Relaxed crystal structures

Ru7Nb9O32 (Fmm2), relaxed in r2SCAN:
{"group": "Fmm2", "cell": {"a": 13.602, "b": 13.62, "c": 11.666}, "sites": [["Ru", "4a", 0, 0, 0.5], ["Ru", "8b", 0.25, 0.25, 0.2553], ["Ru", "8c", 0, 0.2484, 0.1335], ["Ru", "8d", 0.2481, 0, 0.3784], ["Nb", "4a", 0, 0, 1.0096], ["Nb", "4a", 0, 0, 0.2699], ["Nb", "4a", 0, 0, 0.7349], ["Nb", "8b", 0.25, 0.25, 0.4906], ["Nb", "8c", 0, 0.2573, 0.3662], ["Nb", "8d", 0.2483, 0, 0.6167], ["O", "8c", 0, 0.1073, 0.3763], ["O", "8c", 0, 0.0955, 0.8738], ["O", "16e", 0.2496, 0.3517, 0.6242], ["O", "16e", 0.1001, 0.2534, 0.4997], ["O", "8d", 0.3534, 0, 0.7482], ["O", "8d", 0.3497, 0, 0.2472], ["O", "8c", 0, 0.0974, 0.1286], ["O", "8c", 0, 0.1057, 0.6295], ["O", "16e", 0.2515, 0.356, 0.3809], ["O", "16e", 0.1065, 0.2514, 0.2574], ["O", "8d", 0.3554, 0, 0.5002], ["O", "8d", 0.3559, 0, 0.0045]]}

Ru3Nb4O14 (P42/mnm), relaxed in r2SCAN:
{"group": "P4_2/mnm", "cell": {"a": 4.797, "c": 20.629}, "sites": [["Ru", "2a", 0, 0, 0], ["Nb", "4e", 0, 0, 0.1493], ["Ru", "4e", 0, 0, 0.2823], ["Nb", "4e", 0, 0, 0.4246], ["O", "4f", 0.3071, 0.3071, 0], ["O", "8j", 0.294, 0.294, 0.1421], ["O", "8j", 0.2898, 0.2898, 0.2876], ["O", "8j", 0.2958, 0.2958, 0.4264]]}

Ru3Nb5O16 (P-421m), relaxed in r2SCAN:
{"group": "P-42_1m", "cell": {"a": 4.814, "c": 23.5}, "sites": [["Ru", "2c", 0, 0.5, 0.0279], ["Nb", "2c", 0, 0.5, 0.1559], ["Ru", "2c", 0, 0.5, 0.2832], ["Nb", "2c", 0, 0.5, 0.3963], ["Nb", "2c", 0, 0.5, 0.5344], ["Ru", "2c", 0, 0.5, 0.6581], ["Nb", "2c", 0, 0.5, 0.7749], ["Nb", "2c", 0, 0.5, 0.9137], ["O", "4e", 0.2879, 0.7879, 0.0325], ["O", "4e", 0.3024, 0.8024, 0.1555], ["O", "4e", 0.2914, 0.7914, 0.2789], ["O", "4e", 0.2931, 0.7931, 0.409], ["O", "4e", 0.3019, 0.8019, 0.5308], ["O", "4e", 0.2879, 0.7879, 0.6553], ["O", "4e", 0.2975, 0.7975, 0.7841], ["O", "4e", 0.297, 0.797, 0.9053]]}

Ru3Nb5O16 (Cmm2), relaxed in r2SCAN:
{"group": "Cmm2", "cell": {"a": 6.799, "b": 6.812, "c": 11.786}, "sites": [["Ru", "2a", 0, 0, 0.944], ["Ru", "2b", 0, 0.5, 0.0574], ["Nb", "2a", 0, 0, 0.1713], ["Nb", "2b", 0, 0.5, 0.3187], ["Nb", "2a", 0, 0, 0.4434], ["Ru", "2b", 0, 0.5, 0.5608], ["Nb", "2a", 0, 0, 0.7014], ["Nb", "2b", 0, 0.5, 0.8256], ["O", "4d", 0.2905, 0, 0.9347], ["O", "4e", 0, 0.2127, 0.0655], ["O", "4d", 0.2969, 0, 0.1911], ["O", "4e", 0, 0.1993, 0.312], ["O", "4d", 0.2902, 0, 0.4314], ["O", "4e", 0, 0.1941, 0.561], ["O", "4d", 0.2948, 0, 0.6904], ["O", "4e", 0, 0.2072, 0.8123]]}

Ru3Nb5O16 (P1), relaxed in r2SCAN:
{"group": "P1", "cell": {"a": 5.002, "b": 5.712, "c": 9.416, "alpha": 88.68, "beta": 89.27, "gamma": 88.57}, "sites": [["Ru", "1a", 0, 0, 0], ["Ru", "1a", 0.016, 0.9848, 0.5048], ["Ru", "1a", 0.5072, 0.755, 0.7516], ["Nb", "1a", 0.0423, 0.4571, 0.2635], ["Nb", "1a", 0.0718, 0.5119, 0.751], ["Nb", "1a", 0.5201, 0.7849, 0.2411], ["Nb", "1a", 0.5592, 0.2543, 0.9909], ["Nb", "1a", 0.5786, 0.2328, 0.5129], ["O", "1a", 0.1724, 0.7627, 0.8749], ["O", "1a", 0.1858, 0.73, 0.3639], ["O", "1a", 0.1881, 0.2639, 0.8889], ["O", "1a", 0.212, 0.2376, 0.3855], ["O", "1a", 0.3471, 0.0053, 0.1191], ["O", "1a", 0.3567, 0.5003, 0.139], ["O", "1a", 0.365, 0.9981, 0.6136], ["O", "1a", 0.3801, 0.4885, 0.6254], ["O", "1a", 0.6637, 0.9982, 0.875], ["O", "1a", 0.6862, 0.9792, 0.3766], ["O", "1a", 0.6907, 0.4971, 0.8701], ["O", "1a", 0.6947, 0.487, 0.3672], ["O", "1a", 0.8454, 0.7348, 0.1379], ["O", "1a", 0.852, 0.2541, 0.1318], ["O", "1a", 0.8531, 0.7334, 0.6378], ["O", "1a", 0.8803, 0.2483, 0.6346]]}
